Relaxed point defects in La4LiCu3O4Se4 (P-42m)

Each is one defect in a periodic cell, named by the atoms that it adds and removes. Nearby atoms may have rearranged, and its site needn't be the most stable one. Unless it was free, the lattice is the bulk crystal's, which may come from another functional.

Se in place of one Li atom (Cu12La16Li3O16Se17, charge +1), loosely relaxed in r2SCAN:
64
Lattice="-11.4965 0 0 0 -11.4965 0 -5.7483 -5.7483 8.8569" pbc="T T T"
O -2.859 -2.86 0.006
O -11.512 -11.51 0.063
O -2.876 -11.49 0.062
O -11.488 -2.877 0.06
La -10.023 -10.02 1.146
La -4.368 -10.043 1.217
La -7.189 -7.189 1.202
La -1.457 -7.17 1.188
La -10.046 -4.365 1.212
La -4.307 -4.308 1.204
La -7.17 -1.457 1.188
La -1.461 -1.46 1.266
Se -4.344 -12.959 2.934
Se -4.35 -7.176 2.923
Se -12.964 -4.343 2.936
Se -7.178 -4.346 2.924
Se -9.939 -13.215 3.016
Se -7.227 -10.075 2.976
Se -13.212 -9.937 3.016
Se -10.08 -7.225 2.972
Se -11.024 -11.034 3.865
Li -5.751 -11.503 4.412
Cu -5.764 -8.606 4.446
Cu -8.421 -8.419 4.393
Li -11.502 -5.754 4.412
Cu -8.609 -5.765 4.439
Li -5.746 -5.747 4.434
Cu -2.907 -5.729 4.432
Cu -5.728 -2.901 4.431
Cu -2.912 -2.906 4.429
Cu -8.626 -11.568 4.493
Cu -2.96 -11.599 4.496
Cu -11.57 -8.626 4.484
Cu -3.032 -8.455 4.518
Cu -11.596 -2.96 4.49
Cu -8.455 -3.023 4.516
Se -12.987 -12.993 5.911
Se -7.179 -12.942 5.914
Se -4.341 -10.056 5.912
Se -12.942 -7.181 5.913
Se -10.055 -4.344 5.911
Se -4.331 -4.331 5.919
Se -9.89 -9.887 5.977
Se -7.133 -7.133 5.971
La -12.942 -15.793 7.59
La -15.789 -12.945 7.59
La -10.075 -12.947 7.604
La -12.946 -10.077 7.6
La -7.197 -15.82 7.657
La -7.142 -10.036 7.655
La -15.814 -7.2 7.662
La -10.032 -7.144 7.655
O -14.355 -14.355 8.82
O -11.506 -14.367 8.836
O -8.648 -14.365 8.848
O -5.761 -14.363 8.831
O -14.366 -11.507 8.834
O -11.5 -11.494 8.825
O -8.628 -11.491 8.813
O -5.742 -11.505 8.843
O -14.364 -8.648 8.85
O -11.488 -8.63 8.814
O -14.359 -5.764 8.838
O -11.504 -5.741 8.843

Se in place of one Li atom (Cu12La16Li3O16Se17, charge -1), loosely relaxed in r2SCAN:
64
Lattice="-11.4965 0 0 0 -11.4965 0 -5.7483 -5.7483 8.8569" pbc="T T T"
O -11.507 -11.508 0.041
O -5.796 -11.487 0.003
O -8.659 -8.656 0.018
O -0.011 -8.647 0.011
O -11.488 -5.785 0.015
O -11.487 -2.877 0.047
O -8.65 -0.012 0.009
O -2.875 -11.487 0.051
O -2.851 -2.856 0.102
La -4.342 -10.037 1.236
La -7.199 -7.199 1.193
La -1.479 -7.209 1.222
La -10.035 -4.332 1.237
La -4.315 -4.313 1.229
La -7.216 -1.474 1.213
La -10.087 -10.084 1.283
La -1.435 -1.435 1.32
Se -10.043 -13.109 2.808
Se -13.105 -10.029 2.801
Se -4.366 -12.949 2.936
Se -7.172 -10.1 2.93
Se -10.101 -7.175 2.924
Se -4.341 -7.172 2.915
Se -12.958 -4.368 2.943
Se -7.175 -4.336 2.914
Cu -8.234 -8.238 4.079
Cu -8.547 -11.824 4.212
Cu -11.817 -8.553 4.223
Li -5.759 -11.513 4.447
Cu -2.888 -11.473 4.387
Cu -5.7 -8.606 4.43
Cu -2.946 -8.622 4.392
Li -11.509 -5.767 4.447
Cu -2.892 -5.784 4.44
Cu -8.605 -5.706 4.424
Li -5.744 -5.742 4.394
Cu -3.04 -3.03 4.36
Cu -11.476 -2.897 4.394
Cu -8.627 -2.945 4.394
Cu -5.78 -2.89 4.432
Se -11.035 -11.032 5.385
Se -13.115 -13.116 5.8
Se -9.39 -9.386 5.823
Se -7.208 -12.96 5.914
Se -4.331 -10.069 5.905
Se -12.958 -7.211 5.916
Se -7.089 -7.091 5.948
Se -4.369 -4.367 5.923
Se -10.063 -4.338 5.905
La -12.978 -15.815 7.62
La -15.815 -12.981 7.624
La -10.087 -12.949 7.587
La -12.947 -10.097 7.607
La -15.821 -7.201 7.649
La -7.198 -15.821 7.663
La -7.147 -10.051 7.705
La -10.042 -7.147 7.716
O -11.531 -14.376 8.823
O -8.657 -14.366 8.829
O -14.377 -11.535 8.824
O -11.503 -11.511 8.846
O -8.644 -11.497 8.834
O -14.372 -8.644 8.815
O -11.491 -8.646 8.838

Se in place of one Li atom (Cu12La16Li3O16Se17, charge -3), loosely relaxed in r2SCAN:
64
Lattice="-11.4965 0 0 0 -11.4965 0 -5.7483 -5.7483 8.8569" pbc="T T T"
O -11.418 -5.726 0.004
O -8.603 -2.877 0.027
O -5.748 -0.061 0.007
O -11.5 -11.474 0.078
O -8.662 -11.537 0.146
O -8.674 -8.673 0.121
O -11.442 -2.815 0.147
O -2.81 -2.799 0.113
La -4.336 -9.967 1.094
La -1.501 -7.129 1.1
La -7.165 -7.201 1.183
La -4.277 -4.309 1.185
La -9.999 -4.316 1.273
La -7.167 -1.483 1.276
La -10.133 -10.033 1.361
La -1.442 -1.348 1.359
Se -1.715 -9.734 2.381
Se -7.092 -10.051 2.906
Se -4.359 -7.106 2.871
Se -12.929 -4.359 2.919
Se -7.147 -4.358 2.922
Se -9.947 -13.021 2.998
Se -4.268 -12.915 2.978
Se -10.089 -7.256 3.022
Cu -11.89 -8.66 4.255
Cu -2.988 -8.671 4.265
Cu -8.572 -11.503 4.416
Li -5.693 -11.474 4.432
Cu -5.685 -8.598 4.398
Cu -8.351 -8.463 4.358
Li -11.527 -5.791 4.44
Cu -8.579 -5.817 4.426
Li -5.728 -5.752 4.408
Cu -2.908 -5.752 4.407
Cu -3.051 -3.082 4.358
Cu -11.435 -2.919 4.421
Cu -5.715 -2.912 4.414
Cu -8.538 -2.947 4.453
Cu -14.287 -11.704 4.632
Se -12.035 -10.951 4.922
Se -7.091 -12.962 5.872
Se -4.295 -10.037 5.906
Se -13.006 -7.158 5.905
Se -10.006 -4.401 5.877
Se -13.12 -13.544 6.038
Se -9.45 -9.851 6.024
Se -7.031 -7.105 5.956
Se -4.399 -4.417 5.957
La -10.132 -12.818 7.38
La -7.191 -15.778 7.64
La -15.761 -12.986 7.63
La -12.911 -10.055 7.566
La -9.987 -7.217 7.62
La -13 -15.911 7.71
La -7.073 -9.972 7.696
La -15.804 -7.175 7.718
O -8.72 -14.25 8.585
O -11.533 -14.343 8.776
O -5.73 -14.346 8.803
O -11.477 -11.493 8.781
O -8.632 -11.436 8.782
O -11.455 -8.626 8.849
O -8.624 -5.742 8.811
O -14.343 -11.52 8.852

Se in place of one Li atom (Cu12La16Li3O16Se17, charge -2, atomic moments summing to 0.7 μB), relaxed in r2SCAN:
64
Lattice="-11.4965 0 0 0 -11.4965 0 -5.7483 -5.7483 8.8569" pbc="T T T"
O -11.513 -8.656 0.034
O -11.522 -11.5 0.085
O -8.657 -11.5 0.066
O -8.67 -8.673 0.067
O -11.455 -5.792 0.089
O -8.649 -5.801 0.061
O -8.649 -2.864 0.071
O -2.85 -2.857 0.059
O -11.465 -2.852 0.155
La -4.374 -10.029 1.057
La -7.17 -7.229 1.191
La -1.527 -7.217 1.192
La -4.314 -4.311 1.21
La -7.166 -1.444 1.227
La -10.105 -10.079 1.34
La -10.039 -4.324 1.342
La -1.487 -1.411 1.317
Se -1.776 -9.954 2.623
Se -4.366 -13.012 2.871
Se -7.044 -10.074 2.864
Se -4.369 -7.142 2.871
Se -12.953 -4.374 2.924
Se -7.189 -4.366 2.913
Se -10.003 -12.998 2.962
Se -10.112 -7.27 3.029
Cu -11.883 -8.56 4.219
Cu -8.257 -8.339 4.206
Cu -8.428 -11.692 4.306
Cu -3.132 -3.126 4.311
Cu -11.477 -14.362 4.425
Li -5.639 -11.533 4.415
Cu -5.683 -8.6 4.42
Cu -2.989 -8.549 4.373
Li -11.543 -5.774 4.449
Cu -8.598 -5.767 4.439
Li -5.745 -5.752 4.398
Cu -2.93 -5.763 4.409
Cu -8.553 -2.891 4.422
Cu -5.74 -2.938 4.387
Cu -13.948 -11.157 4.718
Se -11.582 -10.732 5.235
Se -13.238 -13.294 5.809
Se -9.15 -9.879 5.812
Se -7.065 -13.025 5.915
Se -4.318 -10.048 5.933
Se -13.033 -7.158 5.918
Se -10.045 -4.343 5.859
Se -7.054 -7.092 5.957
Se -4.4 -4.422 5.964
La -10.1 -12.826 7.446
La -13.018 -15.834 7.594
La -7.19 -15.816 7.628
La -10.013 -7.252 7.575
La -15.812 -12.998 7.671
La -13.01 -10.069 7.688
La -15.829 -7.185 7.712
La -7.07 -10.05 7.766
O -11.543 -14.338 8.702
O -8.693 -14.317 8.681
O -11.526 -5.789 8.744
O -11.497 -11.511 8.815
O -8.643 -11.499 8.825
O -11.48 -8.644 8.8
O -8.648 -5.784 8.785

Se in place of one La atom (Cu12La15Li4O16Se17, charge +1), loosely relaxed in r2SCAN:
64
Lattice="-11.4965 0 0 0 -11.4965 0 -5.7483 -5.7483 8.8569" pbc="T T T"
O -8.622 -5.807 -0.001
O -11.493 -2.827 0.001
O -8.624 -2.822 0
O -2.819 -0.001 0.002
O -5.761 -5.76 0.067
O -2.854 -5.762 0.075
O -5.759 -2.862 0.072
O -2.858 -2.865 0.07
Se -10.07 -10.068 0.622
La -4.31 -10.05 1.233
La -10.055 -4.313 1.24
La -7.227 -7.229 1.278
La -1.414 -7.223 1.285
La -4.309 -4.31 1.297
La -7.217 -1.41 1.278
La -1.418 -1.419 1.277
Se -4.315 -7.207 2.946
Se -7.211 -4.316 2.947
Se -10.047 -12.966 2.963
Se -4.307 -12.908 2.951
Se -7.157 -10.05 2.967
Se -12.954 -10.035 2.968
Se -10.054 -7.179 2.978
Se -12.912 -4.307 2.955
Cu -11.47 -14.357 4.441
Cu -14.328 -14.32 4.401
Cu -14.352 -11.471 4.429
Li -11.444 -11.45 4.381
Cu -8.615 -11.482 4.425
Li -5.751 -11.479 4.437
Cu -8.614 -8.64 4.41
Cu -5.752 -8.646 4.445
Cu -2.873 -8.628 4.427
Li -11.479 -5.753 4.438
Cu -8.647 -5.762 4.432
Li -5.756 -5.757 4.414
Cu -2.869 -5.771 4.41
Cu -8.64 -2.875 4.417
Cu -5.77 -2.865 4.409
Cu -11.502 -8.609 4.456
Se -4.292 -4.291 5.835
Se -7.182 -12.955 5.925
Se -12.922 -12.926 5.926
Se -4.301 -10.06 5.942
Se -10.043 -10.046 5.94
Se -12.953 -7.176 5.936
Se -7.174 -7.178 5.934
Se -10.057 -4.314 5.944
La -12.876 -15.803 7.54
La -7.257 -15.806 7.533
La -15.797 -12.878 7.537
La -15.799 -7.264 7.532
La -10.052 -12.906 7.681
La -12.902 -10.06 7.677
La -7.213 -10.061 7.669
La -10.051 -7.223 7.676
O -17.066 -17.068 8.831
O -14.557 -17.064 8.833
O -17.063 -14.555 8.831
O -14.552 -14.551 8.841
O -11.549 -14.373 8.85
O -8.567 -14.373 8.851
O -5.746 -11.557 8.855
O -11.553 -5.746 8.85

Se in place of one La atom (Cu12La15Li4O16Se17, charge -1), loosely relaxed in r2SCAN:
64
Lattice="-11.4965 0 0 0 -11.4965 0 -5.7483 -5.7483 8.8569" pbc="T T T"
O -5.755 -11.495 0.012
O -2.868 -11.495 0.016
O -5.76 -8.626 0.012
O -2.865 -8.625 0.009
O -11.494 -5.764 0.012
O -8.625 -5.764 0.011
O -11.495 -2.875 0.016
O -8.625 -2.873 0.013
O -5.753 -5.751 0.055
O -2.865 -5.754 0.062
O -5.749 -2.869 0.058
O -2.866 -2.867 0.06
Se -10.073 -10.059 0.285
La -4.31 -10.049 1.257
La -7.23 -7.229 1.284
La -1.408 -7.227 1.283
La -10.058 -4.31 1.258
La -4.307 -4.308 1.283
La -7.23 -1.407 1.281
La -1.405 -1.408 1.278
Se -4.328 -7.202 2.93
Se -7.208 -4.321 2.941
Se -10.035 -12.974 2.98
Se -4.311 -12.898 2.954
Se -12.97 -10.026 2.985
Se -7.142 -10.047 2.981
Se -10.046 -7.143 2.984
Se -12.907 -4.309 2.958
Cu -11.465 -14.357 4.445
Cu -14.266 -14.251 4.373
Cu -14.352 -11.462 4.442
Cu -8.603 -11.464 4.429
Li -11.439 -11.442 4.363
Cu -8.65 -8.652 4.395
Cu -5.716 -8.658 4.447
Cu -2.949 -8.654 4.423
Cu -11.449 -8.604 4.442
Li -5.758 -5.76 4.411
Cu -2.859 -5.817 4.388
Cu -8.662 -2.937 4.423
Cu -5.797 -2.857 4.383
Li -5.747 -11.481 4.453
Li -11.482 -5.749 4.455
Cu -8.655 -5.725 4.451
Se -4.262 -4.269 5.716
Se -7.203 -12.951 5.907
Se -12.897 -12.899 5.923
Se -10.043 -10.052 5.939
Se -12.946 -7.21 5.906
Se -7.184 -7.193 5.906
Se -4.313 -10.071 5.977
Se -10.07 -4.319 5.976
La -12.907 -15.814 7.615
La -7.225 -15.813 7.613
La -15.802 -12.909 7.613
La -15.799 -7.228 7.62
La -10.054 -12.923 7.683
La -12.917 -10.059 7.68
La -7.201 -10.062 7.679
La -10.054 -7.208 7.676
O -14.352 -14.35 8.845
O -14.336 -5.787 8.84
O -5.79 -5.788 8.84
O -5.774 -14.351 8.852

Se in place of one La atom (Cu12La15Li4O16Se17, charge -3, atomic moments summing to 1.5 μB), loosely relaxed in r2SCAN:
64
Lattice="-11.4965 0 0 0 -11.4965 0 -5.7483 -5.7483 8.8569" pbc="T T T"
O -2.858 -5.76 0.04
O -5.752 -5.749 0.029
O -0.007 -5.73 0.001
O -5.755 -2.861 0.039
O -2.86 -2.86 0.034
O -5.73 -0.009 0.002
La -4.296 -10.052 1.189
La -1.373 -7.26 1.193
La -7.252 -7.247 1.19
La -10.055 -4.303 1.198
La -4.301 -4.304 1.232
La -7.259 -1.382 1.191
La -1.371 -1.374 1.199
Se -10.034 -10.059 2.54
Se -4.324 -7.139 2.911
Se -7.14 -4.314 2.924
Se -10.057 -13.214 2.968
Se -4.327 -12.961 2.956
Se -13.211 -10.039 2.974
Se -6.895 -10.022 2.954
Se -10.024 -6.912 2.956
Se -12.969 -4.32 2.96
Cu -8.642 -11.382 4.17
Cu -8.688 -8.715 4.193
Cu -11.345 -8.646 4.193
Li -11.412 -11.403 4.271
Cu -5.788 -14.356 4.446
Cu -14.336 -14.318 4.424
Cu -14.359 -5.807 4.433
Li -5.762 -5.766 4.407
Li -5.681 -11.502 4.46
Cu -2.927 -11.542 4.469
Cu -5.623 -8.603 4.476
Cu -3.027 -8.57 4.455
Li -11.505 -5.689 4.458
Cu -8.608 -5.618 4.475
Cu -8.589 -3.016 4.454
Cu -11.551 -2.929 4.477
Se -7.289 -12.847 5.786
Se -12.852 -7.285 5.791
Se -7.261 -7.263 5.789
Se -4.304 -4.313 5.845
Se -12.882 -12.88 5.862
Se -4.304 -10.079 5.99
Se -10.084 -4.31 5.989
Se -10.059 -10.057 6.062
La -12.998 -15.805 7.641
La -7.133 -15.812 7.628
La -15.795 -13 7.644
La -15.801 -7.141 7.637
La -10.058 -12.938 7.656
La -12.928 -10.058 7.651
La -7.187 -10.064 7.664
La -10.06 -7.192 7.662
O -5.886 -14.244 8.642
O -14.238 -5.891 8.648
O -14.241 -14.245 8.667
O -5.881 -5.887 8.652
O -8.637 -14.363 8.841
O -14.362 -11.473 8.847
O -14.363 -8.646 8.846
O -8.638 -5.761 8.848
O -11.473 -14.362 8.851
O -5.757 -8.646 8.85

Se in place of one La atom (Cu12La15Li4O16Se17, charge -5), loosely relaxed in r2SCAN:
64
Lattice="-11.4965 0 0 0 -11.4965 0 -5.7483 -5.7483 8.8569" pbc="T T T"
O -8.64 -5.761 0.031
O -2.905 -5.747 0.002
O -2.904 -2.866 0.026
O -5.805 -5.775 0.103
O -8.654 -2.859 0.058
O -5.815 -2.823 0.153
La -4.241 -10.044 1.129
La -1.396 -7.247 1.166
La -10.134 -4.325 1.182
La -4.335 -4.306 1.249
La -1.384 -1.39 1.179
La -7.31 -7.352 1.251
La -7.333 -1.267 1.286
Se -9.569 -10.142 2.642
Se -10.253 -13.386 2.931
Se -13.127 -10.014 2.927
Se -4.305 -7.101 2.915
Se -10.203 -6.834 2.893
Se -13.064 -4.361 2.935
Se -7.177 -4.326 2.937
Se -4.264 -13.002 2.972
Se -6.424 -10.015 2.977
Cu -11.183 -8.809 4.034
Li -11.188 -11.395 4.156
Cu -8.271 -11.28 4.255
Cu -8.626 -8.589 4.276
Cu -14.353 -11.46 4.441
Cu -2.951 -8.595 4.434
Li -5.779 -5.761 4.395
Cu -8.68 -5.685 4.402
Cu -8.647 -2.987 4.406
Cu -5.799 -2.869 4.407
Cu -14.327 -14.359 4.456
Li -5.543 -11.552 4.506
Cu -2.906 -5.797 4.457
Li -11.602 -5.719 4.466
Cu -11.675 -3.012 4.522
Cu -5.518 -8.521 4.606
Se -7.307 -12.85 5.759
Se -7.281 -7.253 5.781
Se -12.913 -12.866 5.863
Se -12.966 -7.212 5.881
Se -4.359 -4.298 5.862
Se -4.245 -10.084 6.048
Se -10.106 -4.339 5.975
Se -10.263 -9.991 6.166
La -12.999 -15.819 7.616
La -7.13 -15.817 7.593
La -15.802 -12.995 7.644
La -10.129 -12.892 7.626
La -7.26 -10.049 7.605
La -15.794 -7.145 7.635
La -12.957 -10.037 7.739
La -10.135 -7.222 7.663
O -14.26 -14.263 8.638
O -5.896 -14.249 8.617
O -5.893 -5.884 8.63
O -14.267 -5.857 8.661
O -11.49 -14.352 8.809
O -8.639 -14.324 8.752
O -5.825 -11.477 8.779
O -5.819 -8.653 8.784
O -8.634 -5.785 8.788
O -11.503 -5.753 8.852

Se in place of one La atom (Cu12La15Li4O16Se17, charge -2, atomic moments summing to 2.3 μB), loosely relaxed in r2SCAN:
64
Lattice="-11.4965 0 0 0 -11.4965 0 -5.7483 -5.7483 8.8569" pbc="T T T"
O -5.717 -8.614 0
O -11.496 -5.723 0.005
O -5.739 -5.739 0.005
O -2.855 -5.749 0.012
O -11.494 -2.894 0.001
O -5.742 -2.862 0.009
O -2.858 -2.862 0.004
O -5.721 -0.003 0
La -4.299 -10.048 1.199
La -7.23 -7.23 1.196
La -1.383 -7.237 1.192
La -10.047 -4.299 1.199
La -4.293 -4.298 1.214
La -7.231 -1.388 1.195
La -1.381 -1.383 1.187
Se -10.031 -10.017 2.484
Se -4.308 -7.138 2.91
Se -7.135 -4.305 2.921
Se -10.071 -13.16 3.006
Se -4.312 -12.954 2.952
Se -13.155 -10.067 3.01
Se -6.929 -10.025 2.957
Se -10.025 -6.926 2.962
Se -12.958 -4.307 2.954
Cu -8.729 -11.39 4.167
Cu -11.391 -8.726 4.179
Cu -8.708 -8.714 4.219
Li -11.488 -11.489 4.341
Cu -5.778 -14.354 4.45
Cu -14.354 -14.34 4.427
Cu -3.009 -8.565 4.443
Cu -14.356 -5.793 4.433
Li -5.755 -5.763 4.407
Cu -8.572 -3.007 4.445
Cu -2.93 -11.571 4.48
Li -5.683 -11.503 4.454
Cu -5.621 -8.609 4.462
Li -11.507 -5.684 4.456
Cu -8.609 -5.62 4.468
Cu -11.574 -2.924 4.483
Se -7.285 -12.844 5.78
Se -12.84 -7.287 5.781
Se -7.262 -7.268 5.776
Se -12.907 -12.908 5.898
Se -4.302 -4.317 5.855
Se -10.055 -10.061 5.978
Se -4.294 -10.073 5.971
Se -10.078 -4.299 5.972
La -7.125 -15.806 7.627
La -15.795 -7.132 7.636
La -13.004 -15.799 7.659
La -15.79 -13.005 7.658
La -10.052 -12.942 7.653
La -12.937 -10.056 7.651
La -7.168 -10.058 7.654
La -10.049 -7.179 7.654
O -14.248 -14.249 8.715
O -5.886 -14.242 8.665
O -14.236 -5.89 8.676
O -5.882 -5.886 8.654
O -8.636 -14.363 8.85
O -14.358 -11.469 8.856
O -14.358 -8.64 8.855
O -8.637 -5.749 8.854

Se in place of one La atom (Cu12La15Li4O16Se17, charge -4, atomic moments summing to 0.7 μB), relaxed in r2SCAN:
64
Lattice="-11.4965 0 0 0 -11.4965 0 -5.7483 -5.7483 8.8569" pbc="T T T"
O -2.908 -11.467 0.042
O -2.883 -2.832 0.037
O -5.759 -11.448 0.089
O -8.648 -2.855 0.055
O -5.787 -2.812 0.078
La -4.304 -9.988 1.236
La -7.237 -7.207 1.175
La -1.419 -7.224 1.188
La -10.095 -4.341 1.166
La -4.326 -4.272 1.235
La -1.349 -1.351 1.213
La -7.346 -1.28 1.274
Se -9.759 -10.966 2.356
Se -10.032 -7.056 2.849
Se -4.3 -7.073 2.898
Se -7.153 -4.335 2.904
Se -4.332 -12.903 2.968
Se -13.105 -9.974 2.978
Se -6.831 -9.766 3.028
Se -13.064 -4.387 2.951
Se -10.306 -2.111 3.142
Cu -10.823 -9.186 3.549
Li -11.359 -11.566 4.307
Cu -5.809 -14.333 4.422
Cu -2.908 -14.326 4.424
Cu -2.894 -11.458 4.444
Li -5.694 -11.41 4.441
Cu -8.458 -11.039 4.412
Cu -2.931 -8.552 4.443
Cu -8.555 -8.457 4.394
Li -11.523 -5.843 4.409
Cu -8.645 -5.74 4.419
Li -5.753 -5.718 4.397
Cu -14.395 -5.8 4.491
Cu -8.527 -3.099 4.5
Cu -5.492 -8.471 4.558
Cu -11.84 -3.133 4.683
Se -7.33 -12.815 5.727
Se -12.956 -12.849 5.904
Se -12.939 -7.215 5.878
Se -7.181 -7.138 5.891
Se -4.355 -4.26 5.867
Se -4.293 -10.053 6.007
Se -10.095 -9.913 5.974
Se -10.107 -4.397 5.98
La -12.992 -15.794 7.628
La -7.158 -15.803 7.634
La -15.81 -13.002 7.641
La -10.072 -12.898 7.602
La -7.22 -10.018 7.625
La -15.8 -7.138 7.599
La -12.948 -9.975 7.657
La -10.106 -7.141 7.716
O -14.223 -5.886 8.567
O -5.9 -5.878 8.626
O -14.26 -14.247 8.695
O -5.908 -14.233 8.659
O -11.465 -14.316 8.821
O -8.668 -14.319 8.818
O -14.36 -11.455 8.81
O -8.644 -11.467 8.836
O -5.801 -11.472 8.813
O -11.494 -11.444 8.828
O -5.782 -8.638 8.833

Se in place of one Cu atom (Cu11La16Li4O16Se17, charge +1), loosely relaxed in r2SCAN:
64
Lattice="-11.4965 0 0 0 -11.4965 0 -5.7483 -5.7483 8.8569" pbc="T T T"
O -8.643 -8.641 0.047
O -0.021 -5.757 0.001
O -11.498 -0.007 0.005
O -8.621 -11.501 0.053
O -11.5 -8.626 0.055
La -7.159 -7.156 1.142
La -10.089 -10.09 1.248
La -4.308 -10.07 1.2
La -1.495 -7.184 1.227
La -10.071 -4.303 1.197
La -4.308 -4.31 1.227
La -7.182 -1.489 1.222
La -1.453 -1.457 1.234
Se -10.089 -12.974 2.933
Se -4.328 -12.958 2.941
Se -12.975 -10.086 2.937
Se -12.964 -4.323 2.946
Se -7.119 -10.257 2.989
Se -4.322 -7.204 2.957
Se -10.254 -7.117 2.986
Se -7.211 -4.317 2.957
Se -8.059 -8.059 3.945
Cu -8.638 -14.342 4.413
Li -11.524 -11.526 4.426
Cu -2.88 -11.533 4.422
Cu -14.346 -8.63 4.411
Li -5.708 -5.707 4.413
Cu -2.894 -5.746 4.44
Cu -11.535 -2.877 4.423
Cu -5.741 -2.894 4.437
Cu -2.888 -2.88 4.416
Cu -8.664 -11.602 4.47
Li -5.69 -11.604 4.521
Cu -11.597 -8.663 4.48
Cu -5.634 -8.666 4.471
Li -11.601 -5.689 4.519
Cu -8.664 -5.631 4.471
Se -12.963 -12.964 5.909
Se -7.187 -12.984 5.931
Se -10.1 -10.108 5.867
Se -4.297 -10.076 5.918
Se -12.979 -7.189 5.931
Se -10.076 -4.298 5.917
Se -4.3 -4.303 5.917
Se -7.069 -7.067 6.047
La -12.959 -15.818 7.646
La -15.815 -12.962 7.648
La -10.064 -12.931 7.595
La -12.927 -10.068 7.587
La -7.198 -10.091 7.626
La -10.081 -7.207 7.624
La -7.178 -15.757 7.656
La -15.749 -7.185 7.656
O -11.499 -14.386 8.832
O -14.381 -11.501 8.824
O -11.485 -11.484 8.831
O -8.636 -11.496 8.848
O -11.494 -8.64 8.842
O -8.63 -8.63 8.839
O -5.761 -8.625 8.829
O -11.503 -5.769 8.849
O -8.621 -5.761 8.833
O -8.637 -14.367 8.853
O -14.362 -8.639 8.854

Li in place of one O atom (Cu12La16Li5O15Se16, charge +1), loosely relaxed in r2SCAN:
64
Lattice="-11.4965 0 0 0 -11.4965 0 -5.7483 -5.7483 8.8569" pbc="T T T"
O -11.474 -11.474 0.015
O -2.908 -11.487 0.008
O -8.639 -8.638 0.02
O -5.768 -8.605 0.023
O -2.901 -8.612 0.016
O -0.025 -8.594 0.004
O -11.502 -5.723 0.025
O -8.628 -5.711 0.02
O -5.769 -5.724 0.017
O -2.896 -5.729 0.023
O -11.504 -2.849 0.028
O -2.896 -2.848 0.015
La -4.368 -10.071 1.214
La -4.341 -4.268 1.227
La -10.04 -4.247 1.224
La -10.114 -9.989 1.285
La -7.21 -7.177 1.263
La -1.465 -7.169 1.259
La -1.447 -1.407 1.257
La -7.152 -1.495 1.676
Se -10.061 -12.881 2.922
Se -7.214 -10.061 2.946
Se -12.952 -10.032 2.947
Se -10.054 -7.156 2.925
Se -4.35 -7.152 2.944
Se -12.938 -4.245 2.93
Se -4.312 -12.891 2.982
Se -7.225 -4.278 3.02
Cu -11.5 -14.344 4.435
Li -11.505 -11.468 4.435
Cu -3.045 -8.722 4.368
Cu -11.417 -8.641 4.4
Cu -8.648 -8.607 4.402
Cu -5.763 -8.618 4.424
Li -11.495 -5.702 4.389
Cu -2.947 -5.622 4.357
Cu -2.914 -2.892 4.435
Cu -5.686 -14.376 4.47
Cu -8.748 -14.319 4.47
Cu -8.641 -11.477 4.472
Li -5.746 -11.456 4.485
Cu -14.376 -11.429 4.457
Cu -8.659 -5.773 4.464
Li -5.759 -5.729 4.46
Se -13 -7.193 5.701
Se -12.957 -12.913 5.891
Se -7.202 -12.943 5.897
Se -10.059 -10.045 5.927
Se -7.212 -7.197 5.908
Se -10.085 -4.305 5.921
Se -4.341 -10.049 5.965
Se -4.304 -4.308 5.97
La -7.202 -15.781 7.648
La -12.912 -15.695 7.562
La -10.061 -12.924 7.648
La -12.947 -10.091 7.627
La -15.904 -7.216 7.565
La -10.014 -7.179 7.614
La -15.823 -12.924 7.652
La -7.2 -10.055 7.658
Li -12.909 -7.181 8.024
O -11.569 -8.546 8.835
O -14.312 -8.448 8.818
O -11.664 -5.798 8.797

Li in place of one O atom (Cu12La16Li5O15Se16, charge +3), loosely relaxed in r2SCAN:
64
Lattice="-11.4965 0 0 0 -11.4965 0 -5.7483 -5.7483 8.8569" pbc="T T T"
O -8.73 -11.465 0.011
O -5.681 -11.476 0.013
O -11.462 -8.743 0.015
O -5.709 -8.614 0.041
O -11.477 -5.683 0.019
O -8.61 -5.713 0.042
O -5.72 -5.727 0.018
O -2.838 -5.733 0.007
O -5.726 -2.843 0.003
O -2.801 -2.804 0.005
O -8.581 -8.582 0.068
La -4.238 -10.027 1.219
La -1.408 -7.191 1.237
La -4.289 -4.287 1.219
La -10.028 -4.238 1.218
La -7.183 -1.412 1.237
La -7.135 -7.132 1.286
La -9.915 -9.921 1.373
La -1.534 -1.534 1.717
Se -10.062 -12.884 2.941
Se -12.879 -10.064 2.946
Se -4.219 -7.173 2.942
Se -7.169 -4.221 2.931
Se -4.308 -12.914 3.001
Se -7.142 -10.035 2.958
Se -10.037 -7.139 2.952
Se -12.92 -4.307 3.006
Cu -8.637 -14.325 4.416
Cu -8.612 -11.467 4.434
Cu -14.328 -8.652 4.424
Cu -8.707 -8.7 4.379
Cu -11.454 -8.621 4.425
Cu -5.611 -8.629 4.391
Li -5.692 -5.69 4.37
Cu -8.624 -5.611 4.386
Cu -5.735 -14.366 4.485
Cu -11.424 -14.347 4.476
Li -11.462 -11.473 4.491
Li -5.733 -11.463 4.453
Cu -14.342 -11.428 4.463
Cu -14.366 -5.729 4.495
Li -11.46 -5.735 4.452
Cu -2.953 -2.95 4.471
Se -7.169 -7.171 5.701
Se -12.953 -12.956 5.886
Se -7.181 -12.894 5.897
Se -10.035 -10.042 5.949
Se -4.284 -10.049 5.936
Se -12.889 -7.19 5.896
Se -10.037 -4.288 5.932
Se -4.331 -4.329 5.974
La -7.248 -15.63 7.473
La -15.619 -7.256 7.469
La -10.066 -12.909 7.633
La -12.901 -10.077 7.639
La -7.188 -10.107 7.629
La -10.094 -7.197 7.633
La -12.917 -15.762 7.67
La -15.761 -12.926 7.677
Li -7.267 -7.279 8.004
O -8.595 -14.363 8.822
O -14.36 -8.595 8.821
O -5.809 -8.22 8.821
O -8.196 -5.809 8.823
